Relaxed structures from a DFT study of Ag on Si's site in Si (Fd-3m)

They can include metastable forms and reference structures, such as a clean host or a free molecule. Learned potentials proposed many of the starting structures, and made any amorphous part.

A periodic cell (AgSi255, net moment 1 μB), relaxed in HSE06:
256
Lattice="-10.8781 10.8781 10.8781 10.8781 -10.8781 10.8781 10.8781 10.8781 -10.8781" pbc="T T T"
Si 10.866 8.171 -8.158
Si 9.518 6.799 -6.799
Si 6.798 9.519 -6.8
Si 5.439 5.439 -5.439
Si 10.865 5.44 -5.426
Si 16.315 5.438 -5.438
Si 8.158 8.159 -5.439
Si 5.439 10.878 -5.44
Si 4.079 4.079 -4.079
Si 9.509 4.078 -4.07
Si 14.957 4.08 -4.077
Si 6.798 6.798 -4.079
Si 12.238 6.799 -4.079
Si 9.518 9.519 -4.079
Si 6.798 12.238 -4.079
Si 5.438 2.72 -2.719
Si 10.877 2.72 -2.719
Si 16.317 2.719 -2.719
Si 2.72 5.439 -2.72
Si 8.153 5.44 -2.714
Si 13.597 5.44 -2.719
Si 5.439 8.158 -2.72
Si 10.878 8.159 -2.719
Si 8.158 10.879 -2.719
Si 5.439 13.601 -2.722
Si 2.722 16.317 -2.722
Si 4.079 1.36 -1.36
Si 9.518 1.36 -1.359
Si 14.957 1.36 -1.36
Si 1.363 4.08 -1.356
Si 6.795 4.079 -1.356
Si 12.237 4.08 -1.36
Si 4.079 6.799 -1.36
Si 9.518 6.799 -1.359
Si 1.36 9.518 -1.359
Si 6.798 9.519 -1.359
Si 4.085 12.221 -1.377
Si 2.632 13.512 -0.087
Si -0.001 0.001 0
Si 5.439 0.001 0
Si 10.884 0.006 0
Si 16.316 0 0
Si 2.721 2.719 0.001
Si 8.158 2.72 0.001
Si 13.599 2.721 -0.001
Si 0 5.439 0
Si 5.437 5.44 0.001
Si 10.878 5.439 0
Si 16.315 5.438 -0.001
Si 2.719 8.157 0
Si 8.159 8.158 0
Si 5.439 10.877 0.003
Si -0.002 16.317 0.003
Si 4.079 -1.358 1.36
Si 9.527 -1.35 1.361
Si 14.957 -1.36 1.36
Si 20.388 -1.351 1.358
Si 1.359 1.36 1.36
Si 6.799 1.36 1.36
Si 12.241 1.363 1.361
Si 17.673 1.363 1.359
Si -1.36 4.079 1.36
Si 4.079 4.079 1.36
Si 9.518 4.08 1.36
Si 14.957 4.079 1.36
Si 1.359 6.799 1.36
Si 6.799 6.799 1.36
Si 12.241 6.796 1.359
Si 4.079 9.516 1.36
Si 9.527 9.51 1.359
Si 1.342 12.221 1.365
Si 6.811 12.227 1.36
Ag 4.075 14.952 1.355
Si 1.348 17.69 1.359
Si 5.437 -2.719 2.718
Si 10.878 -2.719 2.72
Si 16.317 -2.719 2.719
Si 2.719 0.001 2.72
Si 8.159 0 2.72
Si 13.598 0 2.719
Si 19.031 0.006 2.72
Si 0 2.72 2.719
Si 5.437 2.719 2.718
Si 10.878 2.72 2.719
Si 16.316 2.721 2.72
Si -2.72 5.439 2.719
Si 2.721 5.44 2.718
Si 8.158 5.439 2.719
Si 13.599 5.438 2.72
Si -0.001 8.158 2.72
Si 5.439 8.158 2.72
Si 10.883 8.153 2.72
Si -2.721 10.878 2.72
Si 2.722 10.876 2.719
Si 8.171 10.866 2.72
Si -0.002 13.601 2.719
Si -2.721 16.318 2.72
Si 5.502 13.536 2.783
Si 2.658 16.38 2.783
Si 4.08 -4.066 4.093
Si 9.518 -4.08 4.079
Si 1.36 -1.359 4.079
Si 6.798 -1.36 4.079
Si 12.238 -1.36 4.079
Si -1.36 1.36 4.079
Si 4.079 1.36 4.08
Si 9.518 1.36 4.079
Si 14.957 1.359 4.079
Si -4.079 4.079 4.079
Si 1.363 4.079 4.076
Si 6.795 4.08 4.075
Si 12.237 4.08 4.079
Si -1.36 6.798 4.079
Si 4.079 6.799 4.08
Si 9.518 6.799 4.079
Si -4.08 9.519 4.079
Si 1.36 9.519 4.079
Si 6.798 9.519 4.079
Si -1.36 12.238 4.079
Si 4.079 12.226 4.093
Si -4.08 14.958 4.08
Si 1.348 14.957 4.093
Si 10.878 -5.439 5.439
Si 8.157 -2.72 5.438
Si 13.597 -2.726 5.432
Si 0 0.001 5.439
Si 5.439 0 5.439
Si 10.877 0 5.438
Si -2.719 2.72 5.438
Si 2.72 2.72 5.439
Si 8.151 2.719 5.432
Si 13.597 2.719 5.438
Si -5.439 5.44 5.438
Si 0.005 5.44 5.434
Si 5.438 5.439 5.439
Si 10.877 5.44 5.438
Si -2.72 8.159 5.439
Si 2.719 8.158 5.44
Si 8.159 8.158 5.439
Si 0.001 10.879 5.439
Si -2.72 13.598 5.44
Si 2.721 13.599 5.441
Si 2.719 -2.707 5.452
Si 5.439 10.866 5.452
Si 9.528 -6.797 6.808
Si 6.798 -4.08 6.799
Si 12.238 -4.08 6.798
Si 4.08 -1.35 6.808
Si 9.518 -1.36 6.799
Si 14.959 -1.37 6.788
Si 1.36 1.36 6.799
Si 6.798 1.36 6.798
Si 12.238 1.36 6.798
Si -1.351 4.078 6.79
Si 4.079 4.08 6.799
Si 9.507 4.082 6.788
Si 14.957 4.08 6.796
Si -4.08 6.799 6.799
Si 1.36 6.798 6.799
Si 6.798 6.799 6.799
Si 12.238 6.799 6.799
Si -1.36 9.519 6.799
Si 4.078 9.509 6.808
Si 9.518 9.519 6.799
Si -4.08 12.238 6.799
Si 1.36 12.239 6.799
Si 6.799 12.238 6.799
Si 13.596 -0.015 8.143
Si 10.862 2.719 8.143
Si -2.707 5.44 8.146
Si -5.439 8.172 8.146
Si 10.884 -8.159 8.165
Si 8.159 -5.439 8.159
Si 5.439 -2.719 8.159
Si 10.877 -2.72 8.158
Si 2.719 0.006 8.164
Si 8.157 0 8.158
Si 0 2.72 8.158
Si 5.438 2.72 8.159
Si 2.719 5.439 8.159
Si 8.157 5.44 8.158
Si 0.001 8.159 8.158
Si 5.439 8.153 8.164
Si 10.879 8.158 8.159
Si -8.159 10.879 8.158
Si -2.719 10.879 8.158
Si 2.719 10.878 8.159
Si 8.159 10.878 8.16
Si 9.519 -9.518 9.519
Si 6.799 -6.799 9.518
Si 4.079 -4.079 9.518
Si 9.518 -4.08 9.519
Si 1.36 -1.359 9.519
Si 6.798 -1.36 9.519
Si -1.36 1.361 9.519
Si 4.08 1.363 9.522
Si 9.517 1.36 9.519
Si -4.066 4.079 9.506
Si 1.359 4.08 9.518
Si 6.798 4.08 9.518
Si 12.219 4.085 9.5
Si -6.799 6.812 9.506
Si -1.36 6.799 9.519
Si 4.078 6.796 9.522
Si 9.518 6.799 9.519
Si -9.518 9.518 9.519
Si -4.079 9.519 9.519
Si 1.36 9.519 9.519
Si 6.798 9.518 9.519
Si -5.377 5.502 10.816
Si 8.158 -8.158 10.878
Si 2.72 -2.719 10.878
Si 8.152 -2.726 10.877
Si 0 0 10.878
Si 5.438 0 10.879
Si 10.862 -0.015 10.877
Si -2.719 2.721 10.88
Si 2.718 2.721 10.88
Si 8.157 2.719 10.878
Si 0.001 5.44 10.878
Si 5.439 5.438 10.88
Si -8.157 8.16 10.88
Si -2.707 8.172 10.878
Si 2.719 8.159 10.879
Si 8.158 8.159 10.878
Si 6.795 -4.083 12.239
Si 4.079 -1.36 12.238
Si 9.507 -1.371 12.24
Si 1.359 1.36 12.238
Si 6.798 1.359 12.238
Si -1.358 4.08 12.238
Si 4.079 4.079 12.238
Si 9.515 4.079 12.238
Si -4.066 6.812 12.238
Si 1.359 6.799 12.238
Si 6.799 6.799 12.238
Si 5.438 -2.719 13.598
Si 2.719 0 13.597
Si 0 2.719 13.598
Si 5.439 2.721 13.596
Si -2.719 5.438 13.596
Si 2.718 5.438 13.596
Si 4.079 -4.079 14.957
Si 1.36 -1.36 14.957
Si -1.36 1.36 14.958
Si 4.078 1.363 14.954
Si -4.066 4.08 14.971
Si 1.359 4.079 14.958
Si 4.08 6.795 14.954
Si 2.719 -2.719 16.317
Si 0.001 0 16.318
Si 5.439 0.006 16.312
Si -2.707 2.72 16.331
Si 2.719 2.72 16.317
Si 4.078 -1.35 17.668
Si 1.36 1.36 17.677

A periodic cell (AgSi255, charge -1, net moment 2 μB), relaxed in r2SCAN:
256
Lattice="-10.8885 10.8885 10.8885 10.8885 -10.8885 10.8885 10.8885 10.8885 -10.8885" pbc="T T T"
Si 9.53 9.524 -9.523
Si 9.531 6.804 -6.8
Si 14.948 6.815 -6.771
Si 12.251 9.521 -6.801
Si 5.445 5.444 -5.444
Si 10.853 5.443 -5.4
Si 8.166 8.166 -5.445
Si 4.082 4.083 -4.083
Si 9.5 4.084 -4.052
Si 14.969 4.083 -4.076
Si 6.803 6.807 -4.08
Si 12.244 6.809 -4.074
Si 9.526 9.529 -4.082
Si 6.807 12.248 -4.096
Si 5.442 2.72 -2.722
Si 10.882 2.721 -2.713
Si 16.332 2.723 -2.717
Si 8.147 5.445 -2.702
Si 13.608 5.446 -2.717
Si 5.443 8.171 -2.723
Si 10.885 8.169 -2.715
Si 8.164 10.892 -2.724
Si 5.454 13.611 -2.739
Si 9.523 1.359 -1.356
Si 14.973 1.359 -1.357
Si 1.367 4.083 -1.357
Si 12.247 4.084 -1.357
Si 4.081 6.809 -1.362
Si 9.521 6.809 -1.355
Si 1.364 9.537 -1.363
Si 6.8 9.537 -1.357
Si 4.083 12.24 -1.394
Si 9.517 12.257 -1.357
Si 1.372 20.396 -1.351
Si 6.792 4.082 -1.349
Si 2.725 13.592 -0.075
Si 10.887 -0.001 0.003
Si 16.334 -0.003 0.001
Si 2.725 2.718 0.001
Si 8.16 2.719 0.004
Si 13.61 2.722 0.001
Si 0.004 5.446 0.001
Si 5.437 5.447 0.004
Si 10.885 5.445 0.002
Si 2.724 8.174 -0.001
Si 8.162 8.173 0.002
Si 0.01 10.9 0.006
Si 5.439 10.905 0
Si 8.148 13.621 -0.005
Si 0.024 16.327 0.009
Si 2.735 19.021 0.006
Si 0.006 21.766 0
Si 1.389 12.279 1.347
Si 1.365 1.354 1.36
Si 6.8 1.354 1.361
Si 12.249 1.361 1.361
Si 17.694 1.361 1.361
Si -1.357 4.083 1.36
Si 4.083 4.082 1.361
Si 9.523 4.083 1.361
Si 14.971 4.085 1.361
Si 1.365 6.81 1.36
Si 6.801 6.81 1.362
Si 12.247 6.807 1.361
Si -1.356 9.533 1.358
Si 4.083 9.538 1.361
Si 9.523 9.533 1.364
Si 6.778 12.279 1.375
Si -1.351 14.972 1.363
Ag 4.085 15.026 1.361
Si 1.39 17.662 1.398
Si 2.724 -0.01 2.722
Si 8.159 -0.011 2.722
Si 13.608 -0.003 2.72
Si 19.056 -0.001 2.719
Si 0.006 2.719 2.718
Si 5.441 2.718 2.721
Si 10.884 2.72 2.721
Si 16.333 2.722 2.72
Si -2.719 5.445 2.719
Si 2.729 5.447 2.717
Si 8.162 5.446 2.72
Si 13.609 5.446 2.721
Si 0.004 8.173 2.72
Si 5.442 8.174 2.722
Si 10.885 8.17 2.72
Si -2.716 10.894 2.721
Si 2.727 10.905 2.722
Si 8.156 10.9 2.716
Si 0.017 13.621 2.727
Si -2.715 16.332 2.723
Si 0.007 19.047 2.718
Si 5.441 13.59 2.799
Si 2.686 16.324 2.84
Si 6.793 -1.381 4.072
Si 12.245 -1.366 4.079
Si 17.695 -1.364 4.079
Si -1.357 1.359 4.078
Si 4.082 1.355 4.083
Si 9.521 1.356 4.079
Si 14.97 1.359 4.079
Si 1.374 4.082 4.071
Si 6.799 4.083 4.078
Si 12.246 4.083 4.079
Si -1.355 6.809 4.077
Si 4.085 6.809 4.084
Si 9.524 6.808 4.08
Si 1.366 9.537 4.079
Si 6.801 9.537 4.085
Si 4.083 12.239 4.118
Si -1.352 12.257 4.079
Si 9.519 12.254 4.084
Si -4.08 14.973 4.084
Si 1.322 14.986 4.143
Si 6.803 14.968 4.102
Si 10.881 -5.443 5.443
Si 8.161 -2.726 5.443
Si 13.609 -2.732 5.433
Si 0.001 -0.002 5.443
Si 5.444 -0.009 5.442
Si 10.887 -0.001 5.44
Si 16.334 -0.004 5.436
Si -2.716 2.721 5.435
Si 2.724 2.72 5.443
Si 8.159 2.721 5.436
Si 13.61 2.723 5.438
Si 0.019 5.445 5.423
Si 5.445 5.446 5.445
Si 10.885 5.447 5.438
Si -2.72 8.169 5.436
Si 2.723 8.171 5.444
Si 8.164 8.171 5.443
Si 0.002 10.892 5.445
Si -2.719 13.612 5.446
Si 5.44 -5.439 5.454
Si 2.725 -2.703 5.474
Si 5.438 10.874 5.469
Si 2.711 13.61 5.461
Si 9.535 -6.805 6.818
Si 6.803 -4.084 6.812
Si 12.246 -4.083 6.802
Si 9.525 -1.362 6.802
Si 14.971 -1.373 6.787
Si 4.081 -1.345 6.826
Si 1.36 1.362 6.807
Si 6.805 1.357 6.801
Si 12.249 1.361 6.799
Si -1.335 4.085 6.774
Si 4.084 4.083 6.804
Si 9.519 4.083 6.792
Si 14.973 4.084 6.797
Si -4.078 6.809 6.795
Si 1.363 6.807 6.801
Si 6.808 6.805 6.808
Si 12.251 6.805 6.797
Si -1.36 9.529 6.803
Si 4.083 9.514 6.824
Si 9.529 9.526 6.808
Si 1.358 12.248 6.818
Si 6.805 12.249 6.811
Si -4.083 12.25 6.803
Si 13.616 -0.013 8.142
Si -2.687 5.443 8.121
Si -5.447 8.187 8.135
Si 10.895 -8.167 8.174
Si 8.169 -5.442 8.172
Si 13.609 -5.443 8.165
Si 5.446 -2.717 8.172
Si 10.89 -2.718 8.167
Si 2.722 0.013 8.18
Si 8.17 0.003 8.167
Si -0.003 2.723 8.164
Si 5.446 2.722 8.165
Si 10.882 2.728 8.15
Si 2.721 5.444 8.165
Si 8.173 5.445 8.167
Si 13.615 5.45 8.156
Si -0.001 8.166 8.166
Si 5.445 8.156 8.178
Si 10.893 8.162 8.167
Si -8.167 10.88 8.168
Si -2.724 10.887 8.167
Si 2.72 10.884 8.175
Si 8.168 10.887 8.17
Si 9.533 -9.533 9.531
Si 6.808 -6.806 9.53
Si 4.083 -4.081 9.53
Si 9.531 -4.08 9.53
Si 1.357 -1.355 9.533
Si 6.808 -1.357 9.53
Si 4.084 1.371 9.535
Si 9.536 1.366 9.526
Si -4.045 4.099 9.468
Si 1.357 4.085 9.526
Si 6.81 4.082 9.525
Si 12.252 4.08 9.508
Si -6.782 6.817 9.491
Si -1.366 6.804 9.521
Si 4.082 6.798 9.533
Si 9.542 6.797 9.535
Si -4.085 9.521 9.523
Si 1.359 9.524 9.531
Si 6.809 9.522 9.531
Si -6.805 12.243 9.527
Si -5.41 5.438 10.769
Si 8.17 -8.169 10.889
Si 5.446 -5.443 10.889
Si 2.721 -2.719 10.89
Si 8.169 -2.719 10.89
Si -0.006 0.006 10.889
Si 5.446 0.005 10.89
Si 2.719 2.728 10.891
Si 8.174 2.725 10.888
Si -0.007 5.443 10.886
Si 5.447 5.44 10.889
Si -2.729 8.159 10.892
Si 2.72 8.161 10.891
Si 8.174 8.162 10.889
Si -5.447 10.879 10.888
Si 6.807 -4.081 12.249
Si 4.083 -1.357 12.249
Si 1.356 1.366 12.25
Si 6.81 1.366 12.248
Si -1.372 4.083 12.247
Si 4.083 4.085 12.249
Si -4.112 6.773 12.211
Si 1.355 6.801 12.25
Si 6.81 6.802 12.249
Si -6.806 9.513 12.249
Si -1.364 9.524 12.245
Si 4.083 9.524 12.249
Si 5.445 -2.719 13.608
Si 2.72 0.005 13.608
Si -0.008 2.725 13.61
Si 5.447 2.728 13.607
Si -2.747 5.439 13.6
Si 2.718 5.441 13.609
Si -5.457 8.133 13.603
Si -0.009 8.162 13.609
Si 5.446 8.162 13.607
Si 6.807 -6.804 14.967
Si 4.083 -4.081 14.968
Si 1.358 -1.357 14.968
Si 6.808 -1.355 14.966
Si 4.082 1.371 14.963
Si 1.356 4.082 14.973
Si -1.377 6.797 14.963
Si 4.083 6.798 14.965
Si 5.446 -5.442 16.326
Si 2.721 -2.717 16.326
Si -0.004 0.002 16.331
Si 5.444 0.013 16.318
Si -2.716 2.728 16.349
Si 2.72 2.722 16.333
Si 4.085 -1.344 17.671
Si 1.361 1.357 17.697

A periodic cell (AgSi255, charge -1, net moment 2 μB), relaxed in HSE06:
256
Lattice="-10.8781 10.8781 10.8781 10.8781 -10.8781 10.8781 10.8781 10.8781 -10.8781" pbc="T T T"
Si 10.859 8.171 -8.161
Si 9.512 6.803 -6.792
Si 12.234 9.513 -6.797
Si 5.437 5.439 -5.437
Si 10.824 5.44 -5.388
Si 8.152 8.161 -5.437
Si 5.439 10.88 -5.441
Si 4.078 4.078 -4.077
Si 6.793 6.801 -4.074
Si 12.231 6.801 -4.077
Si 9.517 9.519 -4.079
Si 6.799 12.24 -4.082
Si 4.082 14.958 -4.077
Si 9.48 4.08 -4.043
Si 5.434 2.716 -2.715
Si 10.873 2.72 -2.716
Si 16.316 2.722 -2.722
Si 2.719 5.441 -2.718
Si 8.133 5.44 -2.694
Si 13.595 5.44 -2.722
Si 5.436 8.163 -2.718
Si 10.876 8.16 -2.716
Si 2.727 10.882 -2.722
Si 8.159 10.881 -2.72
Si 5.452 13.606 -2.72
Si 2.733 16.319 -2.708
Si 9.518 1.359 -1.358
Si 14.958 1.362 -1.361
Si 1.362 4.078 -1.357
Si 12.236 4.081 -1.36
Si 4.077 6.803 -1.358
Si 9.514 6.8 -1.355
Si 1.361 9.53 -1.358
Si 6.797 9.524 -1.358
Si 4.08 12.25 -1.359
Si 1.36 14.962 -1.355
Si 6.783 4.077 -1.344
Si 1.373 20.371 -1.346
Si 10.886 0.008 0.001
Si 16.316 0.002 -0.001
Si 2.72 2.715 0.001
Si 8.155 2.716 0.004
Si 13.6 2.724 -0.001
Si 0.001 5.441 -0.001
Si 5.431 5.442 0.008
Si 10.876 5.439 0.001
Si 2.719 8.166 0
Si 8.157 8.163 0.002
Si 5.44 10.888 0
Si 2.681 13.565 -0.023
Si 0.005 16.322 0.012
Si 2.731 18.995 0.013
Si 0.004 21.745 -0.001
Si 9.531 -1.35 1.356
Si 14.957 -1.359 1.359
Si 20.382 -1.349 1.363
Si 1.361 1.352 1.359
Si 6.797 1.352 1.36
Si 12.243 1.366 1.36
Si 17.671 1.367 1.359
Si -1.358 4.078 1.358
Si 4.079 4.077 1.36
Si 9.516 4.078 1.361
Si 14.957 4.082 1.359
Si 1.361 6.803 1.357
Si 6.798 6.803 1.362
Si 12.24 6.796 1.359
Si 4.079 9.528 1.36
Si 9.527 9.513 1.36
Si 1.348 12.243 1.364
Si 6.811 12.241 1.356
Si -1.361 14.958 1.363
Ag 4.079 15.055 1.361
Si 1.348 17.671 1.398
Si 10.878 -2.718 2.72
Si 16.316 -2.72 2.718
Si 2.72 -0.011 2.718
Si 8.154 -0.012 2.72
Si 13.598 0.002 2.72
Si 19.027 0.009 2.718
Si 0.003 2.716 2.715
Si 5.438 2.715 2.718
Si 10.875 2.718 2.721
Si 16.314 2.724 2.72
Si -2.718 5.439 2.718
Si 2.726 5.442 2.712
Si 8.158 5.44 2.72
Si 13.597 5.438 2.721
Si 0.001 8.163 2.717
Si 5.439 8.166 2.719
Si 10.883 8.154 2.72
Si 2.719 10.889 2.719
Si 8.169 10.875 2.712
Si -0.007 13.604 2.733
Si 5.479 13.563 2.741
Si -2.721 16.319 2.722
Si 2.611 16.301 2.807
Si 14.957 -4.08 4.078
Si 6.785 -1.385 4.065
Si 12.237 -1.359 4.08
Si 17.673 -1.357 4.079
Si -1.36 1.359 4.076
Si 4.08 1.351 4.076
Si 9.513 1.354 4.078
Si 14.956 1.362 4.08
Si -4.078 4.081 4.079
Si 1.375 4.077 4.063
Si 6.796 4.078 4.076
Si 12.235 4.078 4.081
Si -1.355 6.801 4.074
Si 4.081 6.803 4.077
Si 9.519 6.8 4.081
Si 1.362 9.525 4.077
Si 6.798 9.529 4.077
Si -1.367 12.239 4.08
Si 4.079 12.25 4.077
Si -4.081 14.959 4.081
Si 1.289 14.973 4.145
Si 4.036 17.661 4.076
Si 10.877 -5.437 5.439
Si 2.722 -2.714 5.448
Si 8.155 -2.724 5.435
Si 13.598 -2.721 5.437
Si 0.001 -0.001 5.438
Si 5.44 -0.012 5.433
Si 10.878 0.002 5.441
Si -2.715 2.72 5.435
Si 2.724 2.716 5.434
Si 8.155 2.718 5.435
Si 13.598 2.723 5.441
Si -5.437 5.44 5.44
Si 0.025 5.44 5.414
Si 5.439 5.441 5.437
Si 10.879 5.441 5.442
Si -2.718 8.16 5.434
Si 2.722 8.163 5.437
Si 8.157 8.164 5.437
Si -0.001 10.881 5.439
Si 5.432 10.881 5.441
Si -2.726 13.598 5.445
Si 2.707 13.606 5.438
Si 5.425 16.319 5.426
Si 9.524 -6.799 6.803
Si 6.791 -4.085 6.791
Si 12.237 -4.077 6.8
Si 4.075 -1.354 6.807
Si 9.516 -1.361 6.796
Si 14.956 -1.361 6.795
Si 1.363 1.359 6.797
Si 6.797 1.354 6.793
Si 12.238 1.364 6.803
Si -1.323 4.08 6.762
Si 4.08 4.078 6.795
Si 9.512 4.08 6.794
Si -4.072 6.801 6.795
Si 1.365 6.801 6.793
Si 6.799 6.801 6.798
Si 12.245 6.793 6.806
Si -1.359 9.519 6.797
Si 4.08 9.518 6.802
Si 9.521 9.517 6.801
Si -4.083 12.237 6.8
Si 1.36 12.24 6.8
Si 6.798 12.242 6.794
Si 4.076 14.958 6.795
Si -2.667 5.44 8.107
Si -5.442 8.163 8.149
Si 10.882 -8.16 8.162
Si 8.157 -5.437 8.155
Si 5.439 -2.72 8.155
Si 10.88 -2.714 8.16
Si 2.721 0.005 8.164
Si 8.159 0.001 8.158
Si 0.006 2.72 8.152
Si 5.44 2.717 8.155
Si 10.874 2.728 8.157
Si 2.721 5.439 8.156
Si 8.159 5.441 8.158
Si 0.006 8.161 8.156
Si 5.438 8.157 8.16
Si 10.881 8.154 8.162
Si -8.16 10.866 8.164
Si -2.721 10.877 8.159
Si 2.719 10.88 8.159
Si 8.158 10.88 8.156
Si 6.801 -6.8 9.516
Si 4.08 -4.08 9.516
Si 9.518 -4.078 9.516
Si 1.361 -1.36 9.52
Si 6.798 -1.361 9.516
Si -1.353 1.36 9.517
Si 4.079 1.364 9.522
Si 9.519 1.363 9.519
Si -4.009 4.094 9.452
Si 1.361 4.081 9.516
Si 6.798 4.078 9.515
Si -6.758 6.782 9.521
Si -1.354 6.802 9.511
Si 4.079 6.798 9.519
Si 9.521 6.795 9.524
Si -4.077 9.513 9.516
Si 1.363 9.521 9.518
Si 6.799 9.519 9.517
Si -6.8 12.23 9.521
Si -5.332 5.42 10.788
Si 8.161 -8.16 10.876
Si 5.439 -5.44 10.876
Si 2.721 -2.722 10.877
Si 8.154 -2.723 10.877
Si 0.004 -0.001 10.877
Si 5.439 0 10.877
Si 10.868 -0.001 10.885
Si -2.713 2.725 10.864
Si 2.72 2.723 10.88
Si 8.158 2.722 10.879
Si 0.001 5.441 10.875
Si 5.44 5.439 10.877
Si -2.703 8.169 10.88
Si 2.72 8.158 10.879
Si 8.158 8.16 10.877
Si -5.44 10.867 10.879
Si 6.796 -4.082 12.237
Si 4.079 -1.36 12.237
Si 9.51 -1.364 12.237
Si 1.36 1.361 12.239
Si 6.798 1.361 12.236
Si -1.359 4.08 12.234
Si 4.079 4.082 12.238
Si -4.07 6.791 12.2
Si 1.359 6.799 12.238
Si 6.799 6.799 12.237
Si -6.799 9.501 12.237
Si 5.437 -2.721 13.598
Si 2.719 0 13.598
Si 8.154 0 13.598
Si 0 2.722 13.597
Si 5.439 2.723 13.596
Si -2.725 5.443 13.585
Si 2.718 5.439 13.599
Si -5.452 8.117 13.584
Si 4.078 -4.08 14.959
Si 1.36 -1.361 14.959
Si 6.797 -1.359 14.955
Si -1.361 1.363 14.957
Si 4.079 1.364 14.954
Si -4.08 4.083 14.953
Si 1.36 4.078 14.96
Si -1.363 6.794 14.952
Si 2.719 -2.72 16.32
Si -0.001 0.001 16.317
Si 5.437 0.005 16.311
Si -2.716 2.727 16.319
Si 2.719 2.717 16.32
Si 4.083 -1.354 17.669
Si 1.361 1.354 17.682
Si -1.355 1.354 20.397
